Relaxed structures: I41/amd YSi2(001) on Pm-3m HoRh(110)

6 cells of YSi2(001) on 6 of HoRh(110), with [010] along [1-12]; the film is strained by +4.5% and −1.4% in the plane and −2.1% along its normal. The learned potential PET-MAD placed the film on the substrate, for up to three pairs of terminations. DFT then relaxed up to 6 Å on each side of the interface, with the rest of the substrate held and the rest of the film rigid, and the same atoms of each slab alone.

The interface (30 Ho, 30 Rh, 48 Si and 24 Y atoms), relaxed in r2SCAN+rVV10:
132
Lattice="6.7485 4.7719 0 -6.7485 9.5438 0 0 0 38.4" pbc="T T F"
Ho -3.373 4.771 6.883
Ho 0.002 4.771 6.883
Ho 3.376 4.771 6.883
Ho -6.747 9.543 6.883
Ho -3.373 9.543 6.883
Ho 0.002 9.543 6.883
Rh 1.69 2.378 7.15
Rh -1.685 7.15 7.15
Rh 1.69 7.15 7.15
Rh 5.064 7.15 7.15
Rh -1.685 11.922 7.15
Rh 1.69 11.922 7.15
Rh -1.687 4.769 9.288
Rh 1.688 4.769 9.288
Rh 5.062 4.769 9.288
Rh -5.061 9.541 9.288
Rh -1.687 9.541 9.288
Rh 1.688 9.541 9.288
Ho 0.003 2.384 9.373
Ho -3.372 7.155 9.373
Ho 0.003 7.155 9.373
Ho 3.377 7.155 9.373
Ho -3.372 11.927 9.373
Ho 0.002 11.927 9.373
Ho 0 0 11.788
Rh -1.687 2.386 11.788
Rh 1.687 2.386 11.788
Ho -3.374 4.772 11.788
Ho 0 4.772 11.788
Ho 3.374 4.772 11.788
Rh -5.061 7.158 11.788
Rh -1.687 7.158 11.788
Rh 1.687 7.158 11.788
Ho -3.374 9.544 11.788
Ho 0 9.544 11.788
Rh -1.687 11.93 11.788
Ho -3.481 7.134 14.11
Ho -0.001 7.148 14.061
Ho 3.421 7.141 14.135
Rh -1.659 9.492 14.134
Ho -3.296 11.937 14.127
Ho -0.029 2.459 14.182
Rh -1.698 4.801 14.177
Rh 1.708 4.811 14.175
Rh 5.131 4.782 14.162
Rh 1.64 9.489 14.167
Rh -5.111 9.598 14.152
Ho -0.01 11.914 14.491
Rh 1.712 2.564 16.279
Rh -1.857 7.061 16.322
Ho -3.412 9.471 16.429
Ho 3.521 4.809 16.525
Rh 1.903 7.119 16.541
Ho 3.294 9.47 16.514
Ho 0.004 5.188 16.659
Ho -0.098 9.138 16.672
Ho 0.099 0.259 16.773
Rh -1.518 2.647 17.014
Rh -2.5 11.955 17.538
Rh -4.502 6.896 17.551
Si -0.125 11.805 17.689
Si 0.525 2.995 18.173
Si 3.308 7.07 18.477
Si -2.409 7.72 18.553
Si -4.513 10.964 18.579
Si 1.049 10.181 19.036
Si -1.279 13.395 19.002
Si -0.094 4.55 19.816
Y 0.463 7.437 19.911
Y 2.733 4.161 19.968
Y -2.957 5.032 20.012
Y -5.164 8.308 19.975
Y -1.809 10.477 19.984
Y -0.805 1.658 20.135
Si 3.201 6.993 20.868
Si -2.308 7.716 20.94
Si 2.064 1.506 21.055
Si 0.754 10.6 21.366
Si -1.027 12.967 21.357
Si 0.759 3.308 22.038
Si -1.102 5.986 22.103
Si 4.346 5.282 22.185
Si 2.044 8.675 22.155
Si -3.497 9.378 22.18
Y -0.725 8.955 23.347
Y -1.877 3.387 23.36
Y 1.563 5.83 23.351
Y -4.026 6.617 23.369
Y -6.307 9.803 23.375
Y -3.008 12.138 23.385
Si 0.979 3.02 24.456
Si 4.353 5.406 24.456
Si -1.271 6.201 24.456
Si 2.104 8.587 24.456
Si -3.52 9.383 24.456
Si -0.146 11.768 24.456
Si -0.708 1.827 25.589
Si 2.667 4.213 25.589
Si -2.957 5.008 25.589
Si 0.417 7.394 25.589
Si -5.207 8.19 25.589
Si -1.833 10.576 25.589
Y -0.147 4.607 26.748
Y 3.228 6.993 26.748
Y -2.396 7.788 26.748
Y 0.978 10.174 26.748
Y -4.646 10.969 26.748
Y -1.271 13.355 26.748
Si -0.708 1.821 27.885
Si 2.666 4.207 27.885
Si -2.958 5.003 27.885
Si 0.416 7.389 27.885
Si -5.207 8.184 27.885
Si -1.833 10.57 27.885
Si -1.82 3.421 29.154
Si 1.554 5.807 29.154
Si -4.07 6.602 29.154
Si -0.695 8.988 29.154
Si -6.319 9.784 29.154
Si -2.945 12.17 29.154
Y 0.986 3.024 30.317
Y 4.36 5.41 30.317
Y -1.264 6.206 30.317
Y 2.111 8.592 30.317
Y -3.513 9.387 30.317
Y -0.139 11.773 30.317
Si -1.83 3.422 31.432
Si 1.544 5.808 31.432
Si -4.08 6.603 31.432
Si -0.705 8.989 31.432
Si -6.329 9.784 31.432
Si -2.955 12.17 31.432

The strained slab of I41/amd YSi2(001) alone (48 Si and 24 Y atoms), relaxed in r2SCAN+rVV10:
72
Lattice="6.7485 4.7719 0 -6.7485 9.5438 0 0 0 25.92" pbc="T T F"
Si -0.147 4.613 6.597
Si 3.227 6.999 6.597
Si -2.397 7.794 6.597
Si 0.977 10.18 6.597
Si -4.646 10.975 6.597
Si -1.272 13.361 6.597
Y -0.707 1.83 7.712
Y 2.667 4.216 7.712
Y -2.957 5.012 7.712
Y 0.417 7.398 7.712
Y -5.206 8.193 7.712
Y -1.832 10.579 7.712
Si -0.141 4.616 8.853
Si 3.234 7.003 8.853
Si -2.39 7.798 8.853
Si 0.984 10.184 8.853
Si -4.64 10.979 8.853
Si -1.265 13.365 8.853
Si 0.969 3.015 10.118
Si 4.343 5.401 10.118
Si -1.281 6.196 10.118
Si 2.093 8.582 10.118
Si -3.53 9.377 10.118
Si -0.156 11.763 10.118
Y -1.841 3.414 11.287
Y 1.533 5.8 11.287
Y -4.091 6.595 11.287
Y -0.716 8.981 11.287
Y -6.34 9.777 11.287
Y -2.966 12.163 11.287
Si 0.972 3.018 12.392
Si 4.346 5.404 12.392
Si -1.278 6.199 12.392
Si 2.096 8.585 12.392
Si -3.527 9.38 12.392
Si -0.153 11.766 12.392
Si -0.715 1.825 13.524
Si 2.659 4.211 13.524
Si -2.964 5.006 13.524
Si 0.41 7.392 13.524
Si -5.214 8.187 13.524
Si -1.84 10.573 13.524
Y -0.154 4.605 14.684
Y 3.22 6.99 14.684
Y -2.403 7.786 14.684
Y 0.971 10.172 14.684
Y -4.653 10.967 14.684
Y -1.279 13.353 14.684
Si -0.715 1.819 15.82
Si 2.659 4.205 15.82
Si -2.965 5 15.82
Si 0.409 7.386 15.82
Si -5.214 8.182 15.82
Si -1.84 10.568 15.82
Si -1.827 3.419 17.09
Si 1.547 5.805 17.09
Si -4.077 6.6 17.09
Si -0.703 8.986 17.09
Si -6.326 9.781 17.09
Si -2.952 12.167 17.09
Y 0.979 3.022 18.252
Y 4.353 5.408 18.252
Y -1.271 6.203 18.252
Y 2.104 8.589 18.252
Y -3.52 9.385 18.252
Y -0.146 11.771 18.252
Si -1.837 3.419 19.367
Si 1.537 5.805 19.367
Si -4.087 6.601 19.367
Si -0.713 8.986 19.367
Si -6.336 9.782 19.367
Si -2.962 12.168 19.367
